Relaxed surfaces of NbVInC (P63mc)

Miller indices refer to the conventional cell with roughly a = 3.1 Å, c = 14.0 Å. A slab's termination, or an adsorbate's site, needn't be the most stable one. Unless it was free, the lattice is the bulk crystal's, which may come from another functional.

A (0001) slab (4 C, 4 In, 4 Nb and 4 V atoms), relaxed in r2SCAN with the first 6 atoms held:
16
Lattice="3.0978 0 0 0 5.3727 0 0 0 26.4931" pbc="T T F"
In 0 1.797 12.098
In 1.549 4.483 12.098
V 1.549 0.898 14.397
V 0 3.585 14.397
C 0 0.005 15.385
C 1.549 2.691 15.385
V 0 1.79 7.42
V 1.549 4.476 7.42
C 1.549 2.685 8.339
C 0 5.372 8.339
Nb 1.549 0.896 9.64
Nb 0 3.583 9.64
Nb 0 1.795 16.644
Nb 1.549 4.481 16.644
In 1.549 0.897 19.139
In 0 3.583 19.139

A (0001) slab (4 C, 4 In, 4 Nb and 4 V atoms), relaxed in r2SCAN with the first 6 atoms held:
16
Lattice="3.0978 0 0 0 5.3727 0 0 0 26.3341" pbc="T T F"
C 0 0.001 10.677
C 1.549 2.688 10.677
Nb 1.549 0.898 11.937
Nb 0 3.584 11.937
In 0 1.797 14.395
In 1.549 4.483 14.395
In 1.549 0.902 7.314
In 0 3.588 7.314
V 0 1.795 9.685
V 1.549 4.481 9.685
V 1.549 0.896 16.702
V 0 3.583 16.702
C 0 0.001 17.696
C 1.549 2.687 17.696
Nb 0 1.791 18.899
Nb 1.549 4.477 18.899

A (10-10) slab (16 C, 16 In, 16 Nb and 16 V atoms), relaxed in r2SCAN with the first 32 atoms held:
64
Lattice="6.2018 0 0 -3.0976 14.011 0 0 0 26.4064" pbc="T T F"
In 1.554 3.709 10.965
In 4.655 3.709 10.965
Nb -1.543 8.256 10.967
Nb 1.558 8.256 10.967
V -1.543 13.013 10.966
V 1.558 13.013 10.966
C 0.007 6.996 11.861
C 3.108 6.996 11.861
C -3.09 14.002 11.862
C 0.011 14.002 11.862
Nb 1.555 1.252 12.754
Nb 4.656 1.252 12.754
V 1.561 6.007 12.757
V 4.662 6.007 12.757
In -1.538 10.714 12.757
In 1.563 10.714 12.757
In 0.007 3.709 13.649
In 3.108 3.709 13.649
V 0.011 13.014 13.65
V 3.112 13.014 13.65
Nb 0.01 8.256 13.65
Nb 3.111 8.256 13.65
C -1.54 6.996 14.545
C 1.561 6.996 14.545
C -1.537 14.002 14.545
C 1.564 14.002 14.545
Nb 0.008 1.252 15.438
Nb 3.109 1.252 15.438
V 0.014 6.007 15.441
V 3.115 6.007 15.441
In 0.016 10.715 15.441
In 3.116 10.715 15.441
In -1.54 10.64 7.355
In 1.561 10.64 7.355
Nb 0.007 8.212 8.446
Nb 3.108 8.212 8.446
V 0.016 12.928 8.538
V 3.117 12.928 8.538
C 1.558 0.083 9.118
C 4.659 0.083 9.118
C 1.558 6.899 9.136
C 4.659 6.899 9.136
Nb 0.006 1.214 10.087
Nb 3.106 1.214 10.087
V 0.007 6.036 10.122
V 3.108 6.036 10.122
In 0.009 10.682 10.097
In 3.109 10.682 10.097
In 1.561 3.677 16.311
In 4.662 3.677 16.311
Nb -1.537 8.22 16.318
Nb 1.564 8.22 16.318
V -1.538 13.043 16.284
V 1.563 13.043 16.284
C 0.014 7.09 17.288
C 3.115 7.09 17.288
C 0.014 13.906 17.269
C 3.114 13.906 17.269
V 1.565 5.924 17.868
V 4.666 5.924 17.868
Nb 1.562 1.209 17.96
Nb 4.663 1.209 17.96
In 0.012 3.636 19.053
In 3.113 3.636 19.053

A (10-11) slab (8 C, 8 In, 8 Nb and 8 V atoms, net moment 1.8 μB), relaxed in r2SCAN with the first 13 atoms held:
32
Lattice="3.0978 0 0 -1.5489 14.2655 0 0 0 26.1924" pbc="T T F"
C 0 1.02 11.091
V 0 9.209 11.346
V 1.549 2.159 11.782
In 0 4.586 12.233
C 1.549 8.406 12.408
In 0 11.802 12.667
Nb 0 0.118 13.083
Nb 0 7.336 13.526
C 1.549 1.525 13.729
V 1.549 9.715 13.984
V 0 2.664 14.421
In 1.549 5.091 14.871
C 0 8.911 15.047
In 0 10.841 7.352
Nb 1.549 13.436 7.972
C 1.549 0.589 8.394
V 1.549 8.858 8.952
V 0 1.62 9.195
In 1.549 4.103 9.458
C 0 7.842 9.691
In 1.549 11.335 10.058
Nb 0 13.869 10.465
Nb 1.549 6.858 10.822
In 1.549 12.368 15.546
Nb 1.549 0.66 15.703
Nb 1.549 7.782 16.165
C 0 1.951 16.46
V 0 10.169 16.539
V 1.549 3.177 16.804
In 0 5.484 17.713
C 1.549 9.5 17.661
Nb 0 8.386 18.568

A (10-12) slab (20 C, 20 In, 20 Nb and 20 V atoms, net moment 1.4 μB), relaxed in r2SCAN with the first 28 atoms held:
80
Lattice="6.2018 0 0 -0.0029 15.0032 0 0 0 27.2792" pbc="T T F"
V 1.568 1.449 11.568
V 4.669 1.449 11.568
In 0.01 13.988 11.579
In 3.111 13.988 11.579
V 1.564 8.633 12.402
V 4.665 8.633 12.402
Nb 0.011 11.054 12.371
Nb 3.112 11.054 12.371
Nb 0.016 3.23 13.207
Nb 3.117 3.23 13.207
In 1.569 5.845 13.252
In 4.67 5.845 13.252
C 1.567 1.734 13.591
C 4.668 1.734 13.591
C 0.017 9.236 13.592
C 3.118 9.236 13.592
V 0.02 0.49 14.074
V 3.121 0.49 14.074
In 1.564 13.028 14.085
In 4.665 13.028 14.085
V 0.017 7.673 14.909
V 3.118 7.673 14.909
Nb 1.565 10.094 14.877
Nb 4.666 10.094 14.877
Nb 1.57 2.271 15.713
Nb 4.671 2.271 15.713
In 0.022 4.886 15.759
In 3.123 4.886 15.759
V 1.563 10.31 7.703
V 4.663 10.31 7.703
In 1.565 7.547 7.978
In 4.666 7.547 7.978
Nb 0.015 4.992 8.346
Nb 3.116 4.992 8.346
C 1.566 3.53 8.533
C 4.667 3.53 8.533
C 0.012 11.241 8.533
C 3.113 11.242 8.532
In 1.562 14.938 8.932
In 4.664 14.938 8.932
V 0.016 2.391 9.153
V 3.117 2.39 9.154
Nb 1.563 11.989 9.827
Nb 4.663 11.989 9.827
V 0.013 9.54 9.885
V 3.114 9.54 9.884
Nb 1.567 4.19 10.729
Nb 4.668 4.19 10.729
In 0.016 6.832 10.687
In 3.117 6.832 10.687
C 0.017 2.676 11.121
C 3.118 2.677 11.121
C 1.562 10.199 11.08
C 4.664 10.199 11.08
C 0.019 0.795 16.092
C 3.12 0.788 16.1
C 1.568 8.291 16.089
C 4.668 8.291 16.089
In 0.015 12.018 16.609
In 3.116 12.017 16.598
V 1.561 14.541 16.561
V 4.672 14.54 16.561
V 1.571 6.74 17.372
V 4.667 6.74 17.372
Nb 0.017 9.167 17.396
Nb 3.118 9.169 17.393
Nb 0.019 1.268 18.197
Nb 3.12 1.278 18.203
In 1.57 3.876 18.432
In 4.671 3.876 18.432
C 0.018 7.224 18.575
C 3.119 7.235 18.579
C 1.57 14.875 18.697
C 4.666 14.876 18.697
V 0.017 13.594 18.842
V 3.118 13.598 18.818
In 1.57 11.15 19.334
In 4.665 11.15 19.334
Nb 1.562 8.122 19.667
Nb 4.677 8.122 19.667
